Relaxed structures from a DFT study of interstitial H near the interface of Si3N4 on Si(001)

They can include metastable forms and reference structures, such as a clean host or a free molecule. Learned potentials proposed many of the starting structures, and made any amorphous part.

A periodic cell (H19N72Si163, charge -1), relaxed in HSE06:
254
Lattice="11.5491 0 0 0 11.5491 0 0.5542 0.4135 28.1478" pbc="T T T"
N 6.865 3.667 0.104
N 11.442 4.972 0.147
H 6.316 1.183 0.177
H 0.139 5.943 0.291
Si 6.719 9.61 0.29
N 4.126 0.268 0.535
N 4.044 3.979 0.488
Si 9.702 0.336 0.827
Si 9.711 8.482 0.947
Si 9.925 4.551 0.98
Si 2.497 3.469 1.151
Si 2.553 11.507 1.225
Si 5.648 0.558 1.314
Si 5.635 3.961 1.27
Si 2.901 7.747 1.351
Si 5.304 7.931 1.426
N 6.456 10.651 1.675
Si 9.906 2.334 2.192
Si 2.156 5.695 2.35
Si 9.78 6.398 2.364
Si 5.91 5.946 2.485
Si 2.225 9.649 2.591
Si 9.694 10.147 2.557
Si 2.246 1.815 2.708
Si 5.843 2.23 2.839
Si 5.952 9.589 2.962
Si 0.202 6.076 3.694
Si 0.162 2.154 3.772
Si 8.013 2.175 3.763
Si 7.898 6.066 3.783
Si 0.169 9.877 3.798
Si 3.999 5.87 3.879
Si 7.955 9.768 4.108
Si 3.983 9.881 4.124
Si 4.002 2.084 4.207
Si 0.178 4.127 5.101
Si 7.945 4.099 5.142
Si 0.179 0.238 5.201
Si 0.215 7.929 5.163
Si 7.911 0.268 5.252
Si 4.028 7.825 5.264
Si 4.009 4.082 5.382
Si 7.94 7.823 5.352
Si 4.019 0.185 5.521
Si 9.844 4.084 6.538
Si 9.83 0.202 6.621
Si 2.027 4.107 6.606
Si 6.026 4.065 6.582
Si 9.892 7.844 6.623
Si 2.094 7.904 6.591
Si 5.965 7.856 6.622
Si 2.021 0.231 6.705
Si 6.03 0.214 6.705
Si 9.834 2.172 7.934
Si 2.054 2.193 7.992
Si 5.992 2.176 7.995
Si 9.857 5.947 7.991
Si 2.069 6.004 7.978
Si 5.98 5.955 7.986
Si 2.079 9.798 7.988
Si 5.988 9.778 7.988
Si 9.827 9.786 7.972
Si 4.021 2.175 9.304
Si 7.926 2.174 9.329
Si 4.021 5.971 9.305
Si 7.906 5.968 9.332
Si 4.032 9.79 9.316
Si 11.708 2.176 9.365
Si 0.197 5.967 9.38
Si 7.899 9.758 9.354
Si 11.732 9.766 9.372
Si 4.028 0.202 10.601
Si 7.903 0.203 10.612
Si 11.732 0.197 10.639
Si 4.011 4.084 10.696
Si 7.895 4.085 10.731
Si 4.023 7.862 10.711
Si 11.747 4.081 10.762
Si 7.883 7.837 10.756
Si 11.733 7.846 10.779
Si 5.959 0.235 11.928
Si 2.118 0.216 11.967
Si 9.809 11.686 11.975
Si 2.132 4.085 12.119
Si 5.926 4.096 12.054
Si 9.817 4.09 12.1
Si 2.131 7.842 12.139
Si 5.925 7.839 12.112
Si 9.801 7.801 12.13
Si 5.889 2.135 13.32
Si 9.819 2.073 13.271
Si 2.083 9.866 13.339
Si 5.983 9.881 13.283
Si 2.159 2.107 13.367
Si 9.799 9.775 13.367
Si 2.152 5.938 13.615
Si 5.888 5.92 13.571
Si 9.81 5.929 13.607
Si 7.864 2.029 14.529
Si 11.737 2.025 14.599
Si 4.054 10.022 14.579
Si 7.864 9.743 14.686
Si 11.715 9.783 14.717
Si 4.035 2.193 14.802
Si 7.817 5.848 14.93
Si 11.772 5.925 14.995
Si 4.033 5.923 15.127
Si 7.854 11.728 15.921
Si 4.124 8.219 15.981
Si 11.648 11.726 16.023
Si 4.017 0.276 16.131
Si 7.869 3.74 16.084
Si 11.723 3.788 16.104
Si 7.773 7.87 16.154
Si 11.848 7.981 16.244
Si 3.998 3.803 16.581
H 9.626 9.802 17.11
Si 9.689 0.672 17.279
Si 9.8 3.143 17.285
Si 9.752 8.312 17.295
Si 2.359 8.676 17.402
Si 6.033 11.701 17.382
Si 1.996 11.78 17.405
Si 5.905 8.529 17.475
Si 6.169 3.212 17.647
Si 1.81 3.296 17.739
N 6.092 10.134 18.169
N 2.115 10.24 18.258
N 6.273 1.551 18.442
N 1.634 1.631 18.479
N 2.766 7.424 18.545
N 5.638 7.382 18.75
N 9.809 3.978 18.87
N 6.649 4.327 18.942
N 1.336 4.508 18.941
H 6.381 6.699 18.853
H 11.588 7.18 18.875
H 6.826 10.1 18.885
N 4.015 5.09 19.43
Si 4.167 6.824 19.421
N 11.143 9.866 19.418
Si 9.939 11.127 19.385
Si 1.353 7.322 19.537
Si 9.835 8.688 19.601
Si 8.226 4.047 19.666
Si 11.333 4.224 19.762
Si 1.248 10.134 19.791
Si 0.79 1.349 20.046
N 8.765 10.045 20.094
N 10.681 0.85 20.196
Si 6.405 1.681 20.204
Si 5.368 4.294 20.189
Si 2.469 4.881 20.264
H 10.061 1.618 20.424
N 1.632 8.715 20.546
N 7.823 2.598 20.593
N 5.099 2.698 20.689
N 0.516 2.905 20.657
N 1.734 6.317 20.812
H 3.977 10.263 20.84
N 1.592 11.518 20.801
N 9.296 7.723 20.951
H 6.14 8.66 20.98
N 8.397 5.018 21.082
N 4.138 7.15 21.19
N 10.95 5.038 21.266
N 5.97 0.546 21.466
Si 2.562 7.705 21.541
H 6.523 5.765 21.627
Si 8.356 9.18 21.571
N 5.771 5.092 21.661
Si 9.596 6.127 21.686
N 6.628 9.213 21.68
N 3.084 4.355 21.806
N 3.978 10.378 21.853
Si 8.316 3.549 21.977
Si 11.252 3.463 22.043
Si 4.878 1.776 22.141
Si 4.273 5.681 22.216
Si 2.651 11.452 22.233
N 3.163 1.558 22.349
N 9.796 2.726 22.345
Si 5.692 10.551 22.256
H 11.56 8.738 22.545
Si 2.495 3.087 22.833
H 11.068 11.546 22.767
N 11.278 7.915 23.062
N 2.385 8.047 23.126
N 0.815 3.034 23.225
N 8.989 9.497 23.171
N 9.27 6.376 23.412
N 8.009 3.742 23.678
N 8.22 0.897 23.785
N 5.444 2.013 23.789
N 2.086 10.819 23.798
N 10.899 11.503 23.768
Si 9.114 2.351 23.867
N 4.201 5.903 23.917
Si 9.789 8.043 23.857
N 6.024 10.798 23.944
Si 1.081 7.4 23.955
N 1.338 5.757 24.13
Si 9.233 11.029 24.1
H 4.389 7.901 24.292
Si 2.649 9.229 24.323
Si 6.587 0.828 24.392
N 3.068 3.495 24.372
Si 8.382 5.256 24.459
H 0.584 5.252 24.584
N 4.279 8.829 24.688
Si 11.975 2.72 24.849
Si 2.817 5.168 24.755
N 7.019 6.171 24.844
Si 0.781 11.516 24.768
N 10.269 2.478 25.048
Si 4.456 2.747 25.049
Si 5.479 5.568 25.014
Si 5.63 9.698 25.248
N 1.364 8.431 25.322
N 1.286 1.458 25.53
N 10.045 8.367 25.581
N 8.812 10.77 25.728
N 5.203 4.083 25.805
N 7.009 8.735 25.899
N 11.909 4.03 25.953
N 9.088 4.832 26.004
N 6.581 0.931 26.133
N 11.855 10.703 26.144
N 3.916 1.647 26.251
Si 10.257 3.653 26.266
Si 6.766 7.095 26.334
Si 11.601 9.024 26.251
Si 8.678 9.19 26.335
N 2.802 5.311 26.492
N 5.201 6.484 26.534
N 4.87 10.501 26.556
Si 2.319 1.675 26.927
Si 7.982 11.738 26.93
Si 5.044 0.583 26.957
H 4.182 9.929 27.023
Si 4.439 5.051 27.07
Si 1.42 4.528 27.174
H 10.124 3.117 27.624
N 7.861 6.694 27.561
Si 8.6 5.173 27.658
Si 12.004 11.031 27.828
N 9.022 1.023 27.905
N 2.107 3.147 27.935
N 11.616 9.219 28.023
N 2.036 11.855 27.991
H 7.629 3.099 28.088
H 8.204 7.461 28.13
H 3.001 8.361 28.092
N 8.823 9.172 28.106

A periodic cell (H19N72Si163, net moment 1 μB), relaxed in HSE06:
254
Lattice="11.5491 0 0 0 11.5491 0 0.5542 0.4135 28.1478" pbc="T T T"
N 6.804 3.684 0.041
N 11.42 4.975 0.134
H 6.493 1.109 0.23
H 0.148 5.929 0.326
Si 6.707 9.559 0.297
N 4.159 0.307 0.524
N 4.026 3.983 0.488
Si 9.732 0.33 0.932
Si 9.713 8.459 0.939
Si 9.908 4.555 0.968
Si 2.481 3.478 1.149
Si 2.576 11.531 1.231
Si 5.678 0.539 1.327
Si 5.617 3.957 1.256
Si 2.901 7.744 1.341
Si 5.302 7.905 1.431
N 6.451 10.614 1.668
Si 9.897 2.37 2.218
Si 2.155 5.699 2.349
Si 9.782 6.388 2.369
Si 5.919 5.927 2.486
Si 2.252 9.657 2.58
Si 9.725 10.081 2.578
Si 2.249 1.828 2.709
Si 5.847 2.229 2.83
Si 5.951 9.564 2.971
Si 0.206 6.076 3.696
Si 0.167 2.154 3.781
Si 8.006 2.189 3.779
Si 7.9 6.068 3.786
Si 0.207 9.879 3.81
Si 4.001 5.864 3.876
Si 7.951 9.784 4.117
Si 3.989 9.876 4.133
Si 4.008 2.083 4.204
Si 0.182 4.13 5.106
Si 0.183 0.241 5.211
Si 7.948 4.111 5.157
Si 0.225 7.925 5.169
Si 7.915 0.28 5.263
Si 4.033 7.818 5.266
Si 4.015 4.08 5.382
Si 7.95 7.828 5.352
Si 4.026 0.186 5.521
Si 9.851 4.085 6.545
Si 9.835 0.203 6.629
Si 2.035 4.105 6.608
Si 6.027 4.069 6.588
Si 9.899 7.847 6.626
Si 2.102 7.901 6.597
Si 5.972 7.861 6.622
Si 2.029 0.231 6.709
Si 6.032 0.217 6.711
Si 9.839 2.174 7.941
Si 2.059 2.193 7.995
Si 5.996 2.179 8.001
Si 9.863 5.949 7.996
Si 2.074 6.001 7.982
Si 5.987 5.96 7.99
Si 2.083 9.797 7.99
Si 5.992 9.78 7.991
Si 9.831 9.786 7.978
Si 4.025 2.177 9.309
Si 7.931 2.174 9.333
Si 4.026 5.975 9.308
Si 7.911 5.97 9.335
Si 4.036 9.792 9.319
Si 11.713 2.176 9.369
Si 0.202 5.967 9.384
Si 0.188 9.766 9.375
Si 7.903 9.758 9.358
Si 4.031 0.203 10.604
Si 7.907 0.203 10.615
Si 11.735 0.197 10.642
Si 4.015 4.087 10.698
Si 7.899 4.086 10.734
Si 4.026 7.864 10.715
Si 11.751 4.081 10.765
Si 7.886 7.838 10.76
Si 11.738 7.847 10.781
Si 5.962 0.235 11.931
Si 2.122 0.216 11.97
Si 9.813 11.686 11.977
Si 2.136 4.087 12.12
Si 5.93 4.097 12.057
Si 9.82 4.09 12.102
Si 2.134 7.844 12.141
Si 5.928 7.839 12.115
Si 9.805 7.801 12.131
Si 5.892 2.135 13.322
Si 9.821 2.073 13.273
Si 2.085 9.867 13.341
Si 5.986 9.882 13.285
Si 2.162 2.108 13.368
Si 9.802 9.774 13.37
Si 2.155 5.94 13.616
Si 5.891 5.921 13.573
Si 9.813 5.929 13.608
Si 7.866 2.027 14.53
Si 11.739 2.026 14.6
Si 4.056 10.024 14.58
Si 7.866 9.743 14.688
Si 11.718 9.783 14.719
Si 4.037 2.193 14.802
Si 7.82 5.848 14.931
Si 11.774 5.926 14.996
Si 4.035 5.925 15.128
Si 7.854 11.727 15.923
Si 4.125 8.22 15.981
Si 11.65 11.727 16.024
Si 4.018 0.277 16.132
Si 7.869 3.74 16.084
Si 11.723 3.789 16.103
Si 7.774 7.869 16.154
Si 11.85 7.981 16.246
Si 3.998 3.804 16.579
H 9.626 9.8 17.114
Si 9.69 0.673 17.279
Si 9.801 3.144 17.283
Si 9.752 8.31 17.296
Si 2.36 8.678 17.402
Si 6.032 11.7 17.383
Si 1.997 11.782 17.404
Si 5.906 8.53 17.475
Si 6.168 3.212 17.645
Si 1.811 3.298 17.737
N 6.092 10.134 18.171
N 2.115 10.241 18.26
N 6.271 1.551 18.444
N 1.634 1.633 18.48
N 2.766 7.426 18.547
H 6.378 6.69 18.841
N 5.64 7.381 18.75
N 9.809 3.979 18.87
N 6.648 4.327 18.942
N 1.336 4.51 18.942
H 11.585 7.181 18.878
H 6.829 10.1 18.884
N 4.014 5.091 19.434
Si 4.168 6.825 19.418
N 11.141 9.868 19.422
Si 9.938 11.13 19.384
Si 1.351 7.323 19.536
Si 9.835 8.69 19.601
Si 8.225 4.048 19.662
Si 11.333 4.227 19.758
Si 1.247 10.136 19.789
Si 0.788 1.351 20.042
N 8.764 10.047 20.097
N 10.679 0.851 20.199
Si 6.404 1.683 20.202
Si 5.369 4.296 20.188
Si 2.467 4.884 20.263
H 10.058 1.626 20.402
N 1.63 8.717 20.548
N 7.822 2.599 20.593
N 5.098 2.7 20.691
N 0.514 2.907 20.657
N 1.733 6.319 20.813
H 3.973 10.244 20.849
N 1.59 11.521 20.802
N 9.296 7.726 20.957
H 6.133 8.657 20.994
N 8.393 5.019 21.081
N 4.14 7.153 21.191
N 10.948 5.04 21.266
N 5.972 0.552 21.475
Si 2.564 7.706 21.536
H 6.517 5.77 21.624
Si 8.352 9.183 21.567
N 5.771 5.09 21.665
Si 9.593 6.126 21.679
N 6.625 9.215 21.688
N 3.08 4.357 21.809
N 3.977 10.38 21.859
Si 11.247 3.465 22.038
Si 8.31 3.551 21.973
Si 4.875 1.781 22.139
Si 4.271 5.682 22.212
Si 2.65 11.456 22.225
N 9.792 2.731 22.349
Si 5.69 10.555 22.255
N 3.162 1.561 22.354
H 11.559 8.728 22.517
Si 2.488 3.089 22.829
H 11.062 11.542 22.767
N 11.279 7.921 23.06
N 2.387 8.048 23.124
N 0.807 3.033 23.225
N 8.982 9.499 23.177
N 9.268 6.377 23.41
N 8 3.743 23.678
N 8.217 0.895 23.796
N 5.439 2.018 23.795
Si 9.788 8.041 23.844
N 2.087 10.823 23.798
N 10.896 11.502 23.769
Si 9.108 2.355 23.865
N 4.196 5.904 23.918
Si 1.081 7.403 23.946
N 6.02 10.803 23.952
N 1.331 5.76 24.129
Si 9.231 11.029 24.096
H 4.384 7.899 24.302
Si 2.649 9.232 24.314
Si 6.582 0.834 24.386
N 3.055 3.497 24.375
Si 8.374 5.259 24.449
H 0.571 5.255 24.57
N 4.276 8.83 24.696
Si 11.965 2.72 24.845
Si 2.809 5.172 24.75
N 7.014 6.173 24.847
Si 0.783 11.518 24.758
Si 4.444 2.753 25.044
Si 5.473 5.568 25.012
N 10.258 2.467 25.056
Si 5.627 9.698 25.245
N 1.366 8.433 25.318
N 1.273 1.459 25.533
N 10.051 8.361 25.577
N 8.822 10.763 25.738
N 5.192 4.083 25.809
N 7.01 8.739 25.909
N 11.897 4.029 25.953
N 9.078 4.829 25.999
N 6.583 0.935 26.143
N 11.856 10.704 26.139
N 3.903 1.641 26.244
Si 11.602 9.019 26.236
Si 10.248 3.654 26.259
Si 6.762 7.094 26.334
Si 8.687 9.169 26.33
N 2.793 5.317 26.49
N 5.197 6.487 26.537
N 4.886 10.495 26.573
Si 5.033 0.584 26.946
Si 2.308 1.688 26.921
Si 7.936 11.673 26.921
H 4.189 9.922 27.029
Si 4.428 5.057 27.068
Si 1.41 4.535 27.167
H 10.102 3.114 27.618
Si 8.579 5.17 27.643
N 7.868 6.703 27.554
H 7.4 3.15 27.835
Si 12.036 11.005 27.808
N 9.09 0.898 27.907
N 2.095 3.151 27.931
N 11.618 9.227 28.021
N 2.028 11.868 28.006
H 8.209 7.461 28.131
H 3.012 8.363 28.079
N 8.828 9.165 28.101

A periodic cell (H18N72Si163), relaxed in r2SCAN:
253
Lattice="11.5491 0 0 0 11.5491 0 0.5542 0.4135 28.1478" pbc="T T T"
N 6.847 3.647 0.029
N 11.415 5.041 0.117
N 7.755 0.631 0.174
Si 6.652 9.441 0.295
H 0.186 5.968 0.369
N 4.44 0.341 0.493
N 4.045 3.989 0.476
Si 9.413 0.387 0.957
Si 9.911 4.589 0.955
Si 9.697 8.486 0.968
Si 2.497 3.491 1.146
Si 6.114 0.455 1.231
Si 5.646 3.923 1.229
Si 2.76 11.555 1.199
Si 2.871 7.726 1.313
Si 5.26 7.824 1.436
N 6.504 10.445 1.717
Si 9.88 2.388 2.21
Si 2.148 5.691 2.35
Si 9.769 6.403 2.375
Si 5.921 5.872 2.49
Si 2.285 9.673 2.534
Si 9.64 10.137 2.584
Si 2.325 1.815 2.676
Si 5.975 2.169 2.735
Si 5.928 9.453 3.011
Si 0.204 2.118 3.722
Si 0.201 6.062 3.69
Si 0.196 9.903 3.741
Si 8.05 2.213 3.816
Si 7.898 6.061 3.798
Si 4.003 5.828 3.874
Si 4.113 2.011 4.123
Si 3.972 9.82 4.143
Si 7.928 9.748 4.159
Si 0.2 4.096 5.072
Si 0.231 7.938 5.127
Si 0.197 0.23 5.184
Si 7.965 4.119 5.185
Si 7.918 0.267 5.268
Si 4.062 4.01 5.334
Si 4.035 7.773 5.279
Si 7.956 7.803 5.384
Si 4.049 0.154 5.497
Si 9.882 4.069 6.541
Si 9.851 0.19 6.614
Si 2.067 4.059 6.563
Si 6.038 4.057 6.596
Si 5.972 7.837 6.637
Si 9.925 7.834 6.619
Si 2.095 7.88 6.584
Si 2.047 0.219 6.681
Si 6.038 0.205 6.715
Si 9.851 2.158 7.934
Si 2.087 5.965 7.95
Si 2.068 2.171 7.981
Si 6.001 2.165 8.004
Si 5.991 5.942 8.001
Si 9.893 5.936 7.988
Si 2.095 9.785 7.971
Si 6 9.766 7.992
Si 9.846 9.775 7.969
Si 4.027 2.166 9.306
Si 7.941 2.162 9.328
Si 4.025 5.96 9.303
Si 7.931 5.957 9.325
Si 7.916 9.748 9.35
Si 4.041 9.783 9.313
Si 11.725 2.161 9.361
Si 0.227 5.942 9.375
Si 0.204 9.757 9.364
Si 4.035 0.193 10.602
Si 7.915 0.192 10.611
Si 11.745 0.185 10.637
Si 4.015 4.076 10.697
Si 7.91 4.076 10.727
Si 7.899 7.827 10.75
Si 4.029 7.855 10.707
Si 0.211 4.064 10.763
Si 11.755 7.833 10.766
Si 5.968 0.229 11.926
Si 2.127 0.209 11.971
Si 5.936 4.092 12.048
Si 9.821 11.678 11.973
Si 2.14 4.079 12.124
Si 9.828 4.08 12.099
Si 2.141 7.839 12.139
Si 5.936 7.833 12.102
Si 9.819 7.793 12.119
Si 5.897 2.132 13.316
Si 9.826 2.065 13.27
Si 2.089 9.861 13.344
Si 5.989 9.874 13.279
Si 2.166 2.101 13.37
Si 9.81 9.765 13.363
Si 2.158 5.937 13.616
Si 5.895 5.918 13.564
Si 9.821 5.925 13.602
Si 7.869 2.024 14.526
Si 11.742 2.022 14.601
Si 4.061 10.021 14.581
Si 7.871 9.738 14.68
Si 11.72 9.782 14.722
Si 4.043 2.193 14.801
Si 7.823 5.849 14.922
Si 11.777 5.928 14.997
Si 4.041 5.931 15.125
Si 7.855 11.722 15.917
Si 4.127 8.224 15.987
Si 11.648 11.726 16.03
Si 4.019 0.278 16.131
Si 7.874 3.745 16.075
Si 11.725 3.791 16.1
Si 7.772 7.866 16.153
Si 11.845 7.982 16.252
Si 4.001 3.811 16.576
H 9.613 9.788 17.128
Si 9.683 0.678 17.283
Si 9.802 3.152 17.28
Si 9.743 8.3 17.308
Si 2.36 8.681 17.406
Si 6.034 11.701 17.381
Si 1.997 11.786 17.409
Si 5.91 8.532 17.481
Si 6.172 3.225 17.634
Si 1.812 3.307 17.735
N 6.088 10.138 18.183
N 2.114 10.246 18.27
N 6.277 1.557 18.436
N 1.635 1.64 18.487
N 2.766 7.435 18.557
H 6.384 6.689 18.847
N 5.651 7.389 18.765
N 9.811 3.994 18.869
N 6.649 4.343 18.934
N 1.336 4.522 18.938
H 11.58 7.175 18.895
H 6.826 10.106 18.899
N 4.014 5.104 19.438
Si 4.171 6.838 19.424
N 11.127 9.886 19.432
Si 9.924 11.151 19.396
Si 1.346 7.328 19.545
Si 9.82 8.707 19.612
Si 8.226 4.066 19.657
Si 11.334 4.244 19.761
Si 1.236 10.143 19.797
Si 0.782 1.365 20.051
N 8.748 10.072 20.117
N 10.668 0.873 20.209
Si 6.404 1.685 20.194
Si 5.37 4.307 20.18
Si 2.466 4.888 20.264
H 10.045 1.652 20.393
N 7.82 2.608 20.586
N 1.617 8.725 20.558
N 5.095 2.708 20.677
N 0.517 2.923 20.665
N 1.731 6.323 20.819
H 3.96 10.254 20.829
N 1.575 11.528 20.811
N 9.291 7.748 20.976
H 6.148 8.664 20.968
N 8.392 5.035 21.079
N 4.137 7.166 21.199
N 10.948 5.058 21.271
N 5.965 0.554 21.466
Si 2.557 7.715 21.546
H 6.508 5.79 21.624
Si 8.345 9.204 21.592
N 5.771 5.097 21.665
Si 9.591 6.143 21.683
N 6.616 9.207 21.694
N 3.076 4.362 21.812
N 3.965 10.379 21.843
Si 11.245 3.48 22.044
Si 8.301 3.563 21.966
Si 4.864 1.792 22.126
Si 4.27 5.691 22.214
Si 5.678 10.553 22.241
Si 2.644 11.46 22.226
N 9.786 2.746 22.347
N 3.151 1.569 22.351
H 11.56 8.778 22.552
Si 2.482 3.097 22.835
H 11.062 11.525 22.784
N 11.275 7.959 23.076
N 2.375 8.054 23.133
N 0.798 3.043 23.237
N 8.962 9.524 23.217
N 9.28 6.391 23.418
N 7.984 3.753 23.673
N 8.211 0.901 23.795
N 5.427 2.031 23.785
N 2.099 10.829 23.809
N 10.905 11.501 23.792
Si 9.095 2.366 23.858
N 4.187 5.915 23.915
Si 9.787 8.064 23.867
N 6.012 10.808 23.933
Si 1.07 7.42 23.962
N 1.309 5.771 24.132
Si 9.238 11.057 24.137
H 4.407 7.897 24.222
Si 2.659 9.23 24.326
Si 6.566 0.842 24.358
N 3.05 3.513 24.378
Si 8.37 5.27 24.44
H 0.543 5.268 24.57
Si 2.796 5.189 24.748
N 4.291 8.806 24.66
N 7.011 6.196 24.822
Si 0.801 11.53 24.774
Si 11.953 2.729 24.858
Si 4.44 2.772 25.048
Si 5.473 5.584 25.001
N 10.245 2.456 25.052
Si 5.61 9.701 25.225
N 1.375 8.438 25.344
N 1.272 1.478 25.549
N 10.057 8.403 25.594
N 5.204 4.099 25.802
N 8.867 10.845 25.83
N 7.022 8.764 25.889
N 11.87 4.027 25.984
N 9.074 4.831 25.982
N 6.543 0.928 26.109
N 11.888 10.723 26.161
N 3.893 1.677 26.263
Si 10.22 3.637 26.26
Si 6.766 7.114 26.313
Si 11.623 9.044 26.275
Si 8.697 9.209 26.348
N 2.792 5.335 26.486
N 5.2 6.51 26.527
N 4.796 10.512 26.502
Si 5.023 0.59 26.914
Si 2.3 1.717 26.944
Si 7.809 11.646 26.948
H 4.112 9.933 26.97
Si 4.436 5.077 27.062
Si 1.401 4.569 27.173
N 7.855 6.691 27.542
H 10.014 3.016 27.58
Si 8.584 5.17 27.625
Si 11.984 11.084 27.835
N 2.081 3.187 27.944
H 7.619 3.082 27.99
H 2.991 8.322 28.045
N 2.073 11.9 28.04
H 8.217 7.437 28.123
N 8.818 9.151 28.106
N 11.602 9.277 28.057
